Relaxed structures: Pnma Sb2Se3(100) on P21/c LaTaO4(100)

2 cells of Sb2Se3(100) on 2 of LaTaO4(100), with [010] along [001]; the film is strained by −2.3% and −4.4% in the plane and +4.1% along its normal. The learned potential PET-MAD placed the film on the substrate, for up to three pairs of terminations. DFT then relaxed up to 6 Å on each side of the interface, with the rest of the substrate held and the rest of the film rigid, and the same atoms of each slab alone.

The interface (24 La, 96 O, 32 Sb, 48 Se and 24 Ta atoms), relaxed in r2SCAN+rVV10:
224
Lattice="0 7.7989 0 -11.1223 0 0 0 0 60.48" pbc="T T F"
O -11.079 1.826 6.802
O -5.517 1.826 6.802
O -8.385 5.723 6.802
O -2.824 5.723 6.802
O -8.281 1.549 7.118
O -2.72 1.549 7.118
O -5.62 5.449 7.117
O -0.059 5.449 7.117
La -7.017 3.585 7.414
La -1.456 3.585 7.414
La -6.885 7.484 7.421
La -1.324 7.484 7.421
Ta -9.809 1.712 8.229
Ta -4.247 1.712 8.229
Ta -9.654 5.61 8.23
Ta -4.093 5.61 8.23
O -9.312 3.674 8.323
O -3.75 3.674 8.323
O -10.151 7.573 8.32
O -4.59 7.573 8.32
O -6.008 2.254 9.25
O -0.446 2.254 9.25
O -7.895 6.155 9.252
O -2.334 6.155 9.252
O -8.781 1.475 9.961
O -3.22 1.475 9.961
O -10.682 5.376 9.962
O -5.121 5.376 9.962
O -6.486 0.027 10.852
O -0.924 0.027 10.852
Ta -7.049 1.917 10.87
Ta -1.488 1.917 10.87
O -7.417 3.927 10.853
O -1.855 3.927 10.853
Ta -6.853 5.817 10.872
Ta -1.292 5.817 10.872
O -5.617 2.197 12.132
O -0.056 2.197 12.132
O -8.286 6.096 12.132
O -2.725 6.096 12.132
La -9.851 0.104 12.181
La -4.29 0.104 12.181
La -9.613 4.004 12.181
La -4.052 4.004 12.181
O -8.25 1.884 12.474
O -2.689 1.884 12.474
O -5.653 5.783 12.474
O -0.092 5.783 12.474
O -11.03 0.253 14.225
O -5.469 0.253 14.225
O -8.434 4.153 14.225
O -2.873 4.153 14.225
La -7.07 2.033 14.518
La -1.509 2.033 14.518
La -6.833 5.932 14.518
La -1.271 5.932 14.518
O -11.067 3.839 14.566
O -5.506 3.839 14.566
O -8.397 7.739 14.566
O -2.836 7.739 14.566
Ta -9.821 0.177 15.829
Ta -4.26 0.177 15.829
O -9.263 2.111 15.835
O -3.702 2.111 15.835
Ta -9.643 4.077 15.829
Ta -4.082 4.077 15.829
O -10.201 6.011 15.835
O -4.64 6.011 15.835
O -6.032 0.714 16.679
O -0.471 0.714 16.679
O -7.871 4.613 16.679
O -2.31 4.613 16.679
O -10.651 3.814 17.486
O -5.09 3.814 17.486
O -8.813 7.713 17.486
O -3.252 7.713 17.486
Ta -7.04 0.451 18.335
Ta -1.479 0.451 18.335
O -7.421 2.416 18.33
O -1.86 2.416 18.33
Ta -6.863 4.35 18.335
Ta -1.301 4.35 18.335
O -6.482 6.316 18.33
O -0.921 6.316 18.33
O -5.617 0.688 19.598
O -0.056 0.688 19.598
La -9.613 2.494 19.647
La -4.052 2.494 19.647
O -8.286 4.587 19.598
O -2.725 4.587 19.598
La -9.851 6.394 19.647
La -4.29 6.394 19.647
O -8.25 0.375 19.94
O -2.689 0.375 19.94
O -5.653 4.274 19.94
O -0.092 4.274 19.94
O -8.434 2.643 21.691
O -2.873 2.643 21.691
O -11.03 6.543 21.691
O -5.469 6.543 21.691
La -7.07 0.524 21.984
La -1.509 0.524 21.984
O -11.067 2.33 22.033
O -5.506 2.33 22.033
La -6.833 4.423 21.984
La -1.271 4.423 21.984
O -8.397 6.23 22.033
O -2.836 6.23 22.033
O -9.268 0.567 23.292
O -3.694 0.625 23.337
Ta -9.653 2.565 23.315
Ta -4.069 2.604 23.28
O -10.195 4.483 23.305
Ta -9.797 6.465 23.296
Ta -4.287 6.515 23.285
O -4.641 4.538 23.38
O -7.865 2.987 24.146
O -0.508 6.921 24.137
O -2.355 3.134 24.195
O -6.006 7.022 24.213
O -10.745 2.216 24.858
O -5.146 2.316 24.882
O -8.824 6.132 24.947
O -3.249 6.296 24.973
O -1.889 0.851 25.795
O -6.563 4.752 25.769
Ta -1.402 6.739 25.806
Ta -6.959 2.812 25.9
Ta -1.276 2.777 25.886
O -0.961 4.785 25.886
Ta -7.104 6.693 25.934
O -7.44 0.858 25.962
La -4.178 0.923 26.62
La -4.294 4.736 26.561
O -11.052 7.044 26.944
O -2.845 2.959 26.99
O -8.454 3.096 27.003
O -5.511 6.821 26.996
La -9.934 4.904 27.135
O -5.632 2.705 27.308
O -0.033 2.717 27.321
La -9.514 0.994 27.441
O -8.276 6.592 27.439
O -2.717 6.542 27.471
Se -1.275 0.929 29.395
Se -1.088 4.59 29.424
Sb -2.719 6.611 29.538
Se -9.183 2.668 30.236
Se -9.418 6.678 30.428
Sb -3.146 2.661 30.47
Se -4.826 0.786 31.59
Sb -10.496 0.945 31.644
Se -4.94 4.758 31.57
Sb -10.968 4.889 31.749
Sb -6.945 2.833 32.499
Se -1.757 6.644 32.558
Sb -7.1 6.656 32.584
Se -1.891 2.789 32.723
Se -8.518 0.845 33.698
Se -8.448 4.728 33.75
Sb -3.543 4.879 33.769
Sb -3.891 0.907 34.053
Se -5.568 2.812 34.779
Se -5.575 6.711 34.76
Se -0.045 0.777 35.754
Se -0.045 4.677 35.754
Sb -9.386 2.743 36.571
Sb -9.386 6.643 36.571
Se -2.903 2.732 36.765
Se -2.903 6.631 36.765
Se -7.483 0.777 37.782
Se -7.483 4.676 37.782
Sb -1.534 0.782 38.005
Sb -1.534 4.681 38.005
Sb -5.272 2.737 38.736
Sb -5.272 6.637 38.736
Se -10.465 2.736 38.961
Se -10.465 6.636 38.961
Se -3.915 0.787 39.984
Se -3.915 4.686 39.984
Sb -8.55 0.778 40.182
Sb -8.55 4.678 40.182
Se -6.77 2.742 40.986
Se -6.77 6.641 40.986
Se -1.207 0.798 41.996
Se -1.207 4.697 41.996
Sb -2.987 2.732 42.814
Sb -2.987 6.631 42.814
Se -9.469 2.73 43.007
Se -9.469 6.629 43.007
Se -4.899 0.787 44.029
Se -4.899 4.687 44.029
Sb -10.838 0.785 44.243
Sb -10.838 4.684 44.243
Sb -7.106 2.736 44.989
Sb -7.106 6.636 44.989
Se -1.913 2.723 45.209
Se -1.913 6.622 45.209
Se -8.464 0.786 46.233
Se -8.464 4.685 46.233
Sb -3.828 0.784 46.423
Sb -3.828 4.683 46.423
Se -5.606 2.724 47.237
Se -5.606 6.624 47.237
Se -0.045 0.777 48.238
Se -0.045 4.677 48.238
Sb -9.348 2.727 49.105
Sb -9.348 6.627 49.105
Se -2.994 2.724 49.337
Se -2.994 6.624 49.337
Se -7.443 0.773 50.32
Se -7.443 4.672 50.32
Sb -1.501 0.775 50.476
Sb -1.501 4.675 50.476
Se -10.512 2.722 51.425
Se -10.512 6.621 51.425
Sb -5.072 2.729 51.522
Sb -5.072 6.628 51.522
Sb -8.492 0.778 52.691
Sb -8.492 4.678 52.691
Se -3.767 0.777 52.777
Se -3.767 4.676 52.777
Se -6.845 2.727 53.666
Se -6.845 6.627 53.666

The strained slab of Pnma Sb2Se3(100) alone (32 Sb and 48 Se atoms), relaxed in r2SCAN+rVV10:
80
Lattice="0 7.7989 0 -11.1223 0 0 0 0 38.4" pbc="T T F"
Se -1.276 0.942 7.048
Se -1.277 4.841 7.05
Se -9.322 2.892 7.931
Se -9.323 6.791 7.932
Sb -2.923 2.892 8.022
Sb -2.924 6.793 8.021
Sb -10.622 0.943 9.183
Sb -10.621 4.841 9.183
Se -4.928 0.941 9.291
Se -4.928 4.84 9.291
Sb -7.058 2.892 10.246
Sb -7.058 6.792 10.247
Se -1.877 2.892 10.382
Se -1.877 6.791 10.38
Se -8.553 0.941 11.374
Se -8.553 4.84 11.374
Sb -3.779 0.939 11.615
Sb -3.78 4.84 11.616
Se -5.607 2.891 12.47
Se -5.607 6.791 12.471
Se -0.065 0.958 13.452
Se -0.065 4.857 13.452
Sb -9.406 2.923 14.268
Sb -9.406 6.823 14.268
Se -2.923 2.912 14.463
Se -2.923 6.811 14.463
Se -7.503 0.957 15.48
Se -7.503 4.856 15.48
Sb -1.554 0.962 15.703
Sb -1.554 4.862 15.703
Sb -5.292 2.917 16.434
Sb -5.292 6.817 16.434
Se -10.485 2.916 16.659
Se -10.485 6.816 16.659
Se -3.935 0.967 17.682
Se -3.935 4.866 17.682
Sb -8.57 0.959 17.88
Sb -8.57 4.858 17.88
Se -6.79 2.922 18.684
Se -6.79 6.821 18.684
Se -1.228 0.978 19.694
Se -1.228 4.877 19.694
Sb -3.007 2.912 20.512
Sb -3.007 6.811 20.512
Se -9.489 2.91 20.705
Se -9.489 6.809 20.705
Se -4.919 0.968 21.727
Se -4.919 4.867 21.727
Sb -10.858 0.965 21.941
Sb -10.858 4.864 21.941
Sb -7.126 2.916 22.686
Sb -7.126 6.816 22.686
Se -1.933 2.903 22.907
Se -1.933 6.802 22.907
Se -8.484 0.966 23.931
Se -8.484 4.865 23.931
Sb -3.849 0.964 24.121
Sb -3.849 4.864 24.121
Se -5.627 2.905 24.935
Se -5.627 6.804 24.935
Se -0.065 0.958 25.936
Se -0.065 4.857 25.936
Sb -9.368 2.907 26.803
Sb -9.368 6.807 26.803
Se -3.015 2.904 27.035
Se -3.015 6.804 27.035
Se -7.463 0.953 28.018
Se -7.463 4.853 28.018
Sb -1.522 0.956 28.174
Sb -1.522 4.855 28.174
Se -10.532 2.902 29.123
Se -10.532 6.801 29.123
Sb -5.092 2.909 29.22
Sb -5.092 6.809 29.22
Sb -8.512 0.959 30.389
Sb -8.512 4.858 30.389
Se -3.787 0.957 30.475
Se -3.787 4.856 30.475
Se -6.865 2.907 31.364
Se -6.865 6.807 31.364
